Relaxed structures: Fd-3m Ge(110) on Cc Cu2GeSe3(010)

2 cells of Ge(110) on 1 of Cu2GeSe3(010), with [1-12] along [100]; the film is strained by −1.7% and −2.6% in the plane and +1.6% along its normal. The learned potential PET-MAD placed the film on the substrate, for up to three pairs of terminations. DFT then relaxed up to 6 Å on each side of the interface, with the rest of the substrate held and the rest of the film rigid, and the same atoms of each slab alone.

The interface (Cu16Ge52H4Se24), relaxed in r2SCAN+rVV10:
96
Lattice="6.7544 0 0 2.2289 6.4211 0 0 0 60.48" pbc="T T F"
Se 4.342 0.842 7.547
Se 2.066 3.983 7.641
Ge 4.053 3.005 8.311
Cu 8.474 6.187 8.439
Cu 3.401 0.118 9.641
Cu 7.79 3.293 9.717
Se 5.524 4.112 9.749
Se 1.08 0.874 9.786
Ge 6.646 0.155 11.686
Se 4.372 0.816 11.726
Cu 4.47 3.204 11.712
Se 2.186 4.075 11.711
Cu 3.364 0 13.724
Se 1.094 0.86 13.716
Ge 7.739 3.352 13.74
Se 5.472 4.036 13.714
Cu 6.667 0.034 15.63
Se 4.432 0.865 15.67
Cu 4.404 3.244 15.697
Se 2.169 4.075 15.658
Ge 3.247 0.141 17.587
Se 0.981 0.826 17.613
Cu 7.855 3.211 17.604
Se 5.585 4.07 17.612
Cu 6.741 0 19.615
Se 4.471 0.86 19.607
Ge 4.362 3.352 19.632
Se 2.095 4.036 19.606
Cu 3.29 0.034 21.521
Se 5.546 4.075 21.549
Se 1.054 0.865 21.561
Cu 7.782 3.244 21.589
Ge 6.624 0.141 23.479
Se 4.358 0.826 23.505
Cu 4.478 3.211 23.495
Se 2.208 4.07 23.503
Cu 3.359 0.008 25.506
Se 1.091 0.859 25.511
Ge 7.732 3.355 25.511
Se 5.471 4.044 25.491
Cu 6.652 0.021 27.429
Se 2.178 4.061 27.421
Se 4.422 0.865 27.468
Cu 4.41 3.241 27.464
Se 1.088 0.88 29.348
Cu 7.834 3.285 29.368
Se 5.577 4.1 29.37
Ge 3.426 0.134 29.483
Ge 2.193 4.085 31.223
Ge 4.644 1.017 31.441
Ge 0.129 0.067 31.483
Ge 4.507 3.451 31.498
Ge 1.253 1.041 33.436
Ge 1.319 3.46 33.413
Ge 5.78 4.205 33.448
Ge 3.523 0.207 33.46
Ge 0.164 0.215 35.46
Ge 4.644 1.016 35.469
Ge 4.649 3.434 35.466
Ge 2.372 4.219 35.467
Ge 3.543 0.221 37.488
Ge 1.261 1.012 37.488
Ge 1.28 3.432 37.488
Ge 5.753 4.223 37.488
Ge 0.166 0.221 39.521
Ge 4.638 1.012 39.521
Ge 4.657 3.432 39.521
Ge 2.376 4.223 39.521
Ge 3.543 0.221 41.554
Ge 1.261 1.012 41.554
Ge 1.28 3.432 41.554
Ge 5.753 4.223 41.554
Ge 0.166 0.221 43.587
Ge 4.638 1.012 43.587
Ge 4.657 3.432 43.587
Ge 2.376 4.223 43.587
Ge 3.543 0.221 45.621
Ge 1.261 1.012 45.62
Ge 1.28 3.432 45.621
Ge 5.753 4.223 45.62
Ge 4.645 1.007 47.649
Ge 2.382 4.217 47.649
Ge 0.172 0.217 47.65
Ge 4.663 3.428 47.65
Ge 3.554 0.215 49.679
Ge 1.264 1 49.682
Ge 1.291 3.426 49.679
Ge 5.756 4.21 49.682
Ge 0.17 0.206 51.703
Ge 4.655 1.006 51.699
Ge 4.662 3.417 51.703
Ge 2.392 4.217 51.699
H 3.866 0.458 52.902
H 0.961 0.754 52.905
H 1.603 3.669 52.902
H 5.452 3.965 52.905

The strained slab of Fd-3m Ge(110) alone (Ge44H4), relaxed in r2SCAN+rVV10:
48
Lattice="6.7544 0 0 2.2289 6.4211 0 0 0 35.84" pbc="T T F"
Ge 4.363 0.85 6.975
Ge 2.099 4.06 6.974
Ge 4.232 3.165 7.795
Ge 8.724 6.376 7.795
Ge 3.568 0.241 9.304
Ge 1.305 3.451 9.304
Ge 1.237 1.001 9.385
Ge 5.729 4.211 9.385
Ge 0.149 0.219 11.436
Ge 4.61 1.002 11.393
Ge 4.641 3.43 11.436
Ge 2.347 4.212 11.393
Ge 3.53 0.226 13.451
Ge 1.249 1.017 13.451
Ge 1.268 3.437 13.451
Ge 5.74 4.228 13.451
Ge 0.153 0.226 15.484
Ge 4.626 1.017 15.484
Ge 4.645 3.437 15.484
Ge 2.363 4.228 15.484
Ge 3.53 0.226 17.517
Ge 1.249 1.017 17.517
Ge 1.268 3.437 17.517
Ge 5.74 4.228 17.517
Ge 0.153 0.226 19.55
Ge 4.626 1.017 19.55
Ge 4.645 3.437 19.55
Ge 2.363 4.228 19.55
Ge 3.53 0.226 21.583
Ge 1.249 1.017 21.583
Ge 1.268 3.437 21.583
Ge 5.74 4.228 21.583
Ge 0.159 0.222 23.613
Ge 4.633 1.012 23.612
Ge 4.651 3.433 23.613
Ge 2.37 4.222 23.612
Ge 3.541 0.22 25.642
Ge 1.252 1.005 25.645
Ge 1.278 3.431 25.642
Ge 5.744 4.215 25.645
Ge 0.158 0.211 27.666
Ge 4.643 1.011 27.662
Ge 4.649 3.422 27.666
Ge 2.38 4.222 27.662
H 3.854 0.464 28.865
H 0.948 0.76 28.868
H 1.591 3.674 28.865
H 5.439 3.97 28.868
